Relaxed structures: C2221 BaNb2O6(021) on F-43m GaAs(100)

1 cell of BaNb2O6(021) on 6 of GaAs(100), with [100] along [01-1]; the film is strained by +3.1% and +0.1% in the plane and −0.7% along its normal. The learned potential PET-MAD placed the film on the substrate, for up to three pairs of terminations. DFT then relaxed up to 6 Å on each side of the interface, with the rest of the substrate held and the rest of the film rigid, and the same atoms of each slab alone.

The interface (48 As, 16 Ba, 48 Ga, 32 Nb and 96 O atoms), relaxed in r2SCAN+rVV10:
240
Lattice="0 7.9899 0 -11.9848 -3.9949 0 0 0 57.6" pbc="T T F"
Ga -7.989 -0.001 7.07
Ga -3.994 3.994 7.07
Ga 0.001 7.989 7.07
As -7.993 -2.287 7.164
As -3.998 1.708 7.164
As -7.996 2.286 7.165
As -0.006 2.286 7.165
As -0.003 5.703 7.164
As -4.001 6.281 7.165
Ga -9.991 -2 8.672
Ga -5.997 -1.999 8.671
Ga -9.992 1.996 8.671
Ga -5.996 1.995 8.672
Ga -2.002 1.996 8.671
Ga -2.001 5.99 8.672
As -9.986 -0.004 10.118
As -5.995 -0.003 10.12
As -1.996 -0.004 10.118
As -9.99 3.992 10.12
As -5.991 3.991 10.118
As -2 3.992 10.12
Ga -7.99 0 11.527
Ga -3.995 0 11.527
Ga 0 0 11.527
Ga -7.99 3.995 11.527
Ga -3.995 3.995 11.527
Ga 0 3.995 11.527
As -7.99 -1.998 12.939
As -7.99 1.998 12.939
As -3.995 1.998 12.939
As 0 1.998 12.939
As -3.995 5.992 12.939
As 0 5.992 12.939
Ga -9.987 -1.998 14.352
Ga -5.992 -1.997 14.352
Ga -9.987 1.997 14.352
Ga -5.992 1.998 14.352
Ga -1.997 1.998 14.352
Ga -1.997 5.992 14.352
As -9.987 0 15.764
As -5.992 0 15.764
As -1.997 0 15.764
As -9.987 3.995 15.764
As -5.992 3.995 15.764
As -1.997 3.995 15.764
Ga -7.99 0 17.177
Ga -3.995 0 17.177
Ga 0 0 17.177
Ga -7.99 3.995 17.177
Ga -3.995 3.995 17.177
Ga 0 3.995 17.177
As -7.99 -1.998 18.589
As -7.99 1.998 18.589
As -3.995 1.998 18.589
As 0 1.998 18.589
As -3.995 5.992 18.589
As 0 5.992 18.589
Ga -9.987 -1.998 20.002
Ga -5.992 -1.997 20.002
Ga -9.987 1.997 20.002
Ga -5.992 1.998 20.002
Ga -1.997 1.998 20.002
Ga -1.997 5.992 20.002
As -9.987 0 21.414
As -5.992 0 21.414
As -1.997 0 21.414
As -9.987 3.995 21.414
As -5.992 3.995 21.414
As -1.997 3.995 21.414
Ga -7.989 -0.011 22.841
Ga -7.982 3.977 22.81
Ga -0.005 4.008 22.802
Ga -0.011 7.983 22.847
Ga -3.981 0.029 22.872
Ga -4.003 4.026 22.854
As -7.974 -2.038 24.218
As -7.991 2.005 24.243
As -0.047 2.037 24.213
As -0.019 5.963 24.242
As -3.994 2.053 24.297
As -3.988 6.015 24.305
Ga -10.019 -2.021 25.567
Ga -6.014 -1.911 25.707
Ga -10.003 1.929 25.653
Ga -6.021 2.036 25.708
Ga -1.981 2.167 25.731
Ga -1.97 5.999 25.736
As -9.553 -0.117 27.049
As -1.805 0.094 27.066
As -10.37 3.972 27.059
As -6.305 0.055 27.226
As -5.826 4.058 27.175
As -2.066 4.086 27.412
Ga -4.039 0.277 27.732
Ga -8.134 4.204 27.653
Ga -11.708 -0.077 27.908
O -4.067 1.155 29.454
O -8.284 4.472 29.542
O -11.102 0.528 29.724
Ba -0.544 6.801 29.702
Ba -6.223 2.697 30.211
O -3.282 6.728 30.77
O -9.289 -1.198 30.92
O -9.968 2.707 30.865
Nb -9.365 -3.042 30.982
Nb -9.823 0.838 31.031
O -1.54 0.956 30.953
Nb -3.448 0.593 31.103
O -1.489 4.694 31.153
O -3.716 3 31.346
Nb -3.415 4.789 31.505
O -5.372 5.103 31.732
O -7.994 1.111 31.82
O -5.228 0.61 31.919
O -10.976 -3.026 32.151
O -8.206 4.421 32.312
O -0.614 6.817 32.56
O -10.762 0.634 32.693
Nb -0.839 0.664 32.8
Nb -0.757 4.645 32.943
O -2.78 0.677 33.146
Nb -6.59 1.011 33.197
O -6.218 2.832 33.18
Nb -6.563 5.092 33.226
O -7.066 -1.143 33.28
O -0.916 2.855 33.252
O -2.873 4.948 33.287
Ba -9.914 2.928 34.228
O -0.46 0.502 34.726
O -5.324 0.645 34.736
O -5.292 5.094 34.688
O -0.638 5.332 34.75
Ba -9.502 -1.123 34.848
O -7.858 1.119 34.826
Ba -3.635 2.773 34.76
O -7.835 4.637 34.847
Ba -3.268 6.861 35.278
O -0.164 2.89 36.201
O -10.343 -3.339 36.308
O -7.004 -1.155 36.319
O -10.36 1.12 36.271
Nb -6.518 1.096 36.307
O -6.072 2.862 36.31
Nb -6.604 5.056 36.279
Nb -0.352 4.667 36.57
Nb -0.379 0.696 36.672
O -2.3 1.149 36.879
O -2.303 4.599 36.882
O -0.612 6.904 37.022
O -5.019 0.402 37.373
O -5.021 5.268 37.387
O -9.437 -1.082 37.7
O -7.725 4.586 37.849
O -7.728 1.153 37.857
Nb -9.644 0.696 38.071
Nb -9.662 4.659 38.162
O -11.67 0.636 38.427
Nb -3.515 1.07 38.425
O -3.923 2.854 38.433
O -3.012 6.832 38.422
O -11.659 -2.9 38.468
O -9.89 2.888 38.53
Nb -3.414 5.04 38.452
Ba -6.751 -1.115 39.457
O -2.2 1.115 39.901
O -2.171 4.651 39.93
O -9.442 -2.635 39.974
O -9.43 0.456 39.978
O -4.718 0.628 40.039
Ba -6.416 2.877 40.002
Ba -0.469 6.865 39.953
O -4.695 5.084 40.071
Ba -0.138 2.866 40.502
O -9.019 2.89 41.425
O -7.213 0.656 41.532
Nb -3.474 1.061 41.504
O -3.874 2.84 41.543
O -7.23 5.115 41.495
Nb -3.388 5.09 41.532
O -2.942 6.857 41.535
Nb -9.207 4.667 41.794
Nb -9.234 0.696 41.896
O -11.157 -3.391 42.106
O -11.155 1.149 42.103
O -9.467 -1.086 42.246
O -1.891 1.273 42.611
O -1.889 4.397 42.598
O -6.307 2.913 42.924
O -4.595 0.591 43.073
O -4.597 5.148 43.081
Nb -6.514 4.691 43.295
Nb -6.532 0.664 43.387
O -11.866 -1.158 43.647
Nb -0.385 5.065 43.649
Nb -0.284 1.045 43.676
O -8.528 1.095 43.692
O -8.54 4.631 43.652
O -0.793 6.849 43.657
O -6.76 -1.107 43.755
Ba -3.621 2.88 44.681
Ba -9.355 -1.113 45.171
Ba -3.328 -1.045 45.186
O -11.117 1.106 45.229
O -1.658 1.112 45.226
O -6.286 1.349 45.175
O -6.328 4.44 45.167
O -1.664 4.677 45.231
O -11.129 -3.343 45.263
Ba -8.935 2.85 45.594
O -11.94 -1.104 46.713
O -5.955 -1.113 46.682
O -4.214 4.721 46.676
O -4.195 1.08 46.829
Nb -0.461 1.152 46.776
Nb -0.46 5.017 46.77
O -0.872 6.825 46.824
Nb -6.064 0.691 47.031
Nb -6.33 4.767 47.068
O -8.224 5.15 47.084
O -8.109 0.65 47.157
O -6.473 2.95 47.381
O -1.882 1.157 48.051
O -1.815 4.471 48.082
O -11.247 -3.41 48.312
O -11.225 1.193 48.323
O -9.105 2.891 48.323
Nb -3.659 4.858 48.444
O -9.616 -1.079 48.595
Nb -9.324 0.978 48.649
Nb -9.421 -2.939 48.676
O -5.641 5.045 48.844
O -3.342 6.619 48.767
O -5.579 0.812 48.956
Nb -3.64 1.215 48.97
O -3.862 3.069 49.378
Ba -0.934 7.066 49.58
Ba -6.83 2.927 50.104
O -8.631 1.058 50.279
O -8.741 4.759 50.284
O -2.95 0.6 50.483

The strained slab of C2221 BaNb2O6(021) alone (16 Ba, 32 Nb and 96 O atoms), relaxed in r2SCAN+rVV10:
144
Lattice="0 7.9899 0 -11.9848 -3.9949 0 0 0 34.56" pbc="T T F"
O -4.041 1.188 6.732
O -10.122 1.049 6.944
O -10.281 -3.244 7.047
Ba -0.086 6.851 7.173
Ba -6.017 2.858 7.702
O -3.102 6.718 7.88
Nb -3.334 0.607 8.239
O -1.401 0.976 8.262
O -3.539 3.204 8.405
O -1.241 4.776 8.495
Nb -9.496 0.956 8.596
Nb -9.586 -2.931 8.65
O -9.284 -1.073 8.681
Nb -3.234 4.949 8.821
O -7.63 1.194 8.94
O -9.841 2.822 8.956
O -7.753 4.54 9.082
O -5.031 0.663 9.219
O -5.134 5.235 9.151
O -0.507 6.909 9.904
O -10.817 -2.843 10.114
O -10.702 0.613 10.203
Nb -0.875 0.722 10.182
Nb -0.626 4.653 10.31
O -2.745 0.699 10.459
Nb -6.381 1.028 10.531
O -6.054 2.859 10.476
Nb -6.525 5.153 10.501
O -6.955 -1.065 10.566
O -0.956 2.88 10.62
O -2.755 5.02 10.614
Ba -10.012 2.925 11.662
O -7.816 4.693 12.044
O -5.283 5.111 12.045
Ba -9.544 -1.111 12.134
O -0.607 0.484 12.114
O -5.233 0.69 12.084
O -7.768 1.145 12.076
Ba -3.554 2.852 12.126
O -0.628 5.392 12.11
Ba -3.294 6.881 12.607
O -0.19 2.91 13.53
O -10.369 -3.32 13.637
O -7.03 -1.135 13.648
O -10.386 1.14 13.6
Nb -6.544 1.115 13.636
O -6.098 2.881 13.639
Nb -6.629 5.075 13.608
Nb -0.378 4.686 13.899
Nb -0.405 0.715 14.001
O -2.326 1.169 14.208
O -2.328 4.619 14.211
O -0.638 6.923 14.351
O -5.045 0.422 14.703
O -5.047 5.287 14.716
O -9.463 -1.063 15.029
O -7.753 1.173 15.186
O -7.75 4.605 15.178
Nb -9.67 0.715 15.4
Nb -9.688 4.679 15.491
O -11.684 -2.881 15.797
O -11.696 0.656 15.756
Nb -3.541 1.09 15.754
O -3.949 2.873 15.762
Nb -3.44 5.059 15.781
O -3.037 6.851 15.751
O -9.916 2.908 15.859
Ba -6.777 -1.096 16.786
O -2.225 1.134 17.231
O -9.468 -2.616 17.303
O -9.456 0.476 17.307
Ba -6.442 2.897 17.331
O -2.196 4.671 17.259
Ba -0.495 6.885 17.282
O -4.744 0.648 17.368
O -4.72 5.104 17.4
Ba -0.164 2.886 17.831
Nb -3.499 1.08 18.833
O -9.045 2.91 18.754
O -7.255 5.134 18.824
O -7.239 0.675 18.861
O -3.9 2.86 18.872
Nb -3.413 5.11 18.861
O -2.968 6.876 18.864
Nb -9.233 4.686 19.123
Nb -9.26 0.715 19.225
O -11.183 -3.371 19.435
O -11.181 1.169 19.432
O -9.493 -1.066 19.575
O -1.916 1.293 19.94
O -1.915 4.417 19.927
O -6.333 2.932 20.253
O -4.62 0.61 20.402
O -4.623 5.168 20.41
Nb -6.54 4.71 20.624
Nb -6.557 0.684 20.716
O -11.892 -1.138 20.976
O -8.554 1.114 21.021
Nb -0.309 1.064 21.005
O -8.566 4.651 20.981
Nb -0.41 5.085 20.978
O -0.819 6.868 20.987
O -6.786 -1.087 21.084
Ba -3.647 2.899 22.011
Ba -9.381 -1.094 22.5
Ba -3.354 -1.026 22.515
O -6.312 1.368 22.504
O -6.354 4.46 22.496
O -11.155 -3.323 22.592
O -11.143 1.126 22.558
O -1.684 1.131 22.555
O -1.69 4.696 22.56
Ba -8.961 2.87 22.923
O -11.966 -1.084 24.042
O -5.981 -1.094 24.011
O -4.239 4.741 24.005
Nb -0.486 1.171 24.106
Nb -0.486 5.037 24.099
O -4.221 1.1 24.158
O -0.898 6.845 24.153
Nb -6.09 0.71 24.36
Nb -6.356 4.787 24.397
O -8.25 5.169 24.413
O -8.134 0.67 24.485
O -6.499 2.969 24.71
O -1.907 1.177 25.38
O -1.841 4.491 25.411
O -11.273 -3.39 25.641
O -11.251 1.212 25.652
O -9.131 2.91 25.652
Nb -3.685 4.878 25.773
O -9.642 -1.06 25.924
Nb -9.447 -2.92 26.005
Nb -9.35 0.997 25.978
O -3.368 6.639 26.096
O -5.667 5.064 26.174
O -5.604 0.831 26.285
Nb -3.666 1.234 26.299
O -3.888 3.088 26.707
Ba -0.959 7.086 26.909
Ba -6.856 2.946 27.433
O -8.657 1.077 27.608
O -8.766 4.779 27.613
O -2.976 0.62 27.812

The interface (48 As, 16 Ba, 48 Ga, 32 Nb and 96 O atoms), relaxed in r2SCAN+rVV10:
240
Lattice="0 7.9899 0 -11.9848 -3.9949 0 0 0 60.48" pbc="T T F"
As -7.987 -2.018 7.797
As -11.982 1.977 7.797
As -3.993 1.977 7.797
Ga -9.488 -2.001 9.583
Ga -6.496 -2.001 9.589
Ga -10.491 1.994 9.589
Ga -5.493 1.994 9.583
Ga -2.501 1.994 9.589
Ga -1.498 5.989 9.583
As -9.986 -0.004 10.91
As -5.993 -0.001 10.909
As -1.997 -0.004 10.91
As -9.988 3.994 10.909
As -5.992 3.991 10.91
As -1.998 3.994 10.909
Ga -7.99 0.022 12.342
Ga -3.996 -0.021 12.341
Ga 0 0.022 12.342
Ga -7.991 3.974 12.341
Ga -3.995 4.017 12.342
Ga -0.001 3.974 12.341
As -7.99 -1.998 13.757
As -7.99 1.998 13.757
As -3.995 1.998 13.757
As 0 1.998 13.757
As -3.995 5.992 13.757
As 0 5.992 13.757
Ga -9.987 -1.998 15.169
Ga -5.992 -1.997 15.169
Ga -9.987 1.997 15.169
Ga -5.992 1.998 15.169
Ga -1.997 1.998 15.169
Ga -1.997 5.992 15.169
As -9.987 0 16.582
As -5.992 0 16.582
As -1.997 0 16.582
As -9.987 3.995 16.582
As -5.992 3.995 16.582
As -1.997 3.995 16.582
Ga -7.99 0 17.994
Ga -3.995 0 17.994
Ga 0 0 17.994
Ga -7.99 3.995 17.994
Ga -3.995 3.995 17.994
Ga 0 3.995 17.994
As -7.99 -1.998 19.407
As -7.99 1.998 19.407
As -3.995 1.998 19.407
As 0 1.998 19.407
As -3.995 5.992 19.407
As 0 5.992 19.407
Ga -9.987 -1.998 20.819
Ga -5.992 -1.997 20.819
Ga -9.987 1.997 20.819
Ga -5.992 1.998 20.819
Ga -1.997 1.998 20.819
Ga -1.997 5.992 20.819
As -9.987 0 22.232
As -5.992 0 22.232
As -1.997 0 22.232
As -9.987 3.995 22.232
As -5.992 3.995 22.232
As -1.997 3.995 22.232
Ga -7.99 0 23.644
Ga -3.995 0 23.644
Ga 0 0 23.644
Ga -7.99 3.995 23.644
Ga -3.995 3.995 23.644
Ga 0 3.995 23.644
As -11.976 1.995 25.043
As -7.974 1.982 25.027
As -11.939 -2.001 25.117
As -8.006 -1.985 25.067
As -3.942 2.013 25.066
As -3.984 5.977 25.077
Ga -9.971 1.98 26.433
Ga -5.971 2.015 26.431
Ga -1.955 1.962 26.539
Ga -6.015 5.961 26.477
Ga -1.957 6.03 26.49
Ga -9.939 -2.028 26.596
As -5.844 0.017 27.806
As -9.704 3.855 27.94
As -6.193 3.954 27.906
As -2.164 -0.037 28.024
As -9.944 0.067 28.048
As -1.879 4.013 27.976
Ga -11.897 -3.818 28.737
Ga -4.099 4.589 28.77
Ga -7.762 0.507 29.112
Ga -11.923 -0.015 29.611
Ga -4.238 0.606 29.702
Ga -7.854 4.184 30.001
As -11.478 -2.281 30.543
As -3.916 6.152 30.544
As -7.516 1.756 31.078
O -0.186 4.923 31.274
O -5.458 5.564 31.414
O -0.964 1.258 31.601
Ba -2.769 3.176 31.82
Ba -8.621 -0.997 32.361
O -11.682 3.206 33.008
O -5.371 3.224 32.963
O -3.683 1.041 33.141
Nb -11.83 1.373 33.087
O -3.578 5.385 33.143
Nb -5.668 1.15 33.24
Nb -5.576 5.046 33.248
O -5.959 -0.658 33.311
Nb -0.017 1.273 33.307
O -0.247 3.137 33.366
O -10.165 0.89 33.801
O -7.458 5.004 33.848
O -10.221 -2.565 33.951
O -7.406 1.518 34.09
O -2.783 3.211 34.633
O -1.043 5.43 34.613
O -1.062 0.926 34.844
Nb -3.021 5.033 34.929
Nb -3.152 1.011 35.028
O -8.486 -0.85 35.224
O -5.073 1.346 35.222
O -5.006 5.072 35.217
Nb -8.741 -2.697 35.289
Nb -8.837 1.432 35.272
O -9.309 3.205 35.334
O -3.208 -0.782 35.376
Ba -0.255 3.211 36.368
Ba -5.888 -0.789 36.782
O -10.133 0.976 36.83
O -7.593 1.414 36.817
O -2.931 1.689 36.849
O -2.787 4.789 36.849
O -7.541 4.983 36.792
O -10.086 -2.57 36.879
Ba -11.841 3.185 36.891
Ba -5.576 3.184 37.357
O -2.472 -0.787 38.28
O -0.683 1.438 38.35
Nb -8.826 -2.581 38.386
O -8.38 -0.815 38.389
Nb -8.911 1.379 38.358
O -9.311 3.158 38.398
O -0.666 4.969 38.387
Nb -2.66 0.99 38.649
Nb -2.687 5.009 38.75
O -4.61 0.923 38.961
O -4.608 5.462 38.957
O -2.92 3.227 39.101
O -7.329 1.591 39.465
O -7.327 4.715 39.452
O -11.745 3.231 39.779
O -10.035 -2.524 39.936
O -10.032 0.909 39.928
Nb -11.952 -2.981 40.15
Nb -11.969 0.983 40.241
O -6.231 -0.823 40.512
O -1.993 0.955 40.506
Nb -5.722 1.363 40.531
O -5.319 3.155 40.501
Nb -5.822 5.383 40.504
O -1.982 5.408 40.546
O -0.213 3.206 40.609
Ba -9.059 3.198 41.536
O -4.478 0.974 42.008
Ba -2.777 3.189 42.032
O -4.507 5.428 41.98
O -11.737 -3.22 42.057
Ba -8.723 -0.8 42.081
O -7.002 1.407 42.15
O -11.75 1.678 42.053
O -7.026 4.941 42.118
Ba -2.445 -0.811 42.581
O -11.327 -0.787 43.504
O -9.52 -3.021 43.611
O -6.181 -0.837 43.622
O -9.537 1.438 43.574
Nb -5.695 1.414 43.61
O -5.25 3.18 43.613
Nb -5.781 5.374 43.583
Nb -11.515 0.99 43.873
Nb -11.542 -2.981 43.975
O -1.478 1.467 44.182
O -1.48 4.917 44.185
O -11.775 3.227 44.325
O -4.197 0.72 44.677
O -4.198 5.586 44.69
O -8.615 -0.764 45.003
O -6.905 1.471 45.16
O -6.902 4.904 45.152
Nb -8.822 1.014 45.374
Nb -8.839 4.977 45.465
O -10.848 0.955 45.731
Nb -2.692 1.388 45.728
O -3.101 3.172 45.736
O -2.189 7.15 45.726
O -10.836 -2.582 45.771
O -9.068 3.206 45.833
Nb -2.591 5.358 45.755
Ba -5.928 -0.797 46.76
O -8.636 0.763 47.246
Ba -11.663 3.2 47.25
O -8.594 -2.328 47.254
O -3.972 1 47.31
O -1.44 1.424 47.307
Ba -5.636 3.268 47.265
O -1.452 4.965 47.342
O -3.965 5.425 47.305
Ba -11.242 -0.827 47.673
O -6.521 1.045 48.755
Nb -2.768 1.34 48.849
O -8.263 3.2 48.761
O -2.263 7.204 48.792
O -3.18 3.148 48.903
O -6.503 5.393 48.908
Nb -2.768 5.465 48.855
Nb -8.638 1.09 49.147
Nb -8.372 5.004 49.11
O -10.416 -3.027 49.235
O -10.531 1.473 49.163
O -8.781 -0.727 49.46
O -4.189 5.471 50.13
O -4.122 0.794 50.161
O -11.412 -0.786 50.402
O -1.548 1.511 50.401
O -1.57 4.898 50.39
Nb -5.967 1.181 50.523
Nb -11.632 -2.699 50.728
O -11.923 3.234 50.674
Nb -11.729 1.374 50.754
O -5.65 2.942 50.846
O -7.948 1.368 50.923
O -7.886 5.125 51.035
Nb -5.948 5.528 51.049
O -6.17 -0.608 51.457
Ba -3.241 3.389 51.658
Ba -9.138 -0.75 52.183
O -10.939 -2.619 52.358
O -11.048 1.083 52.363
O -5.257 4.913 52.562
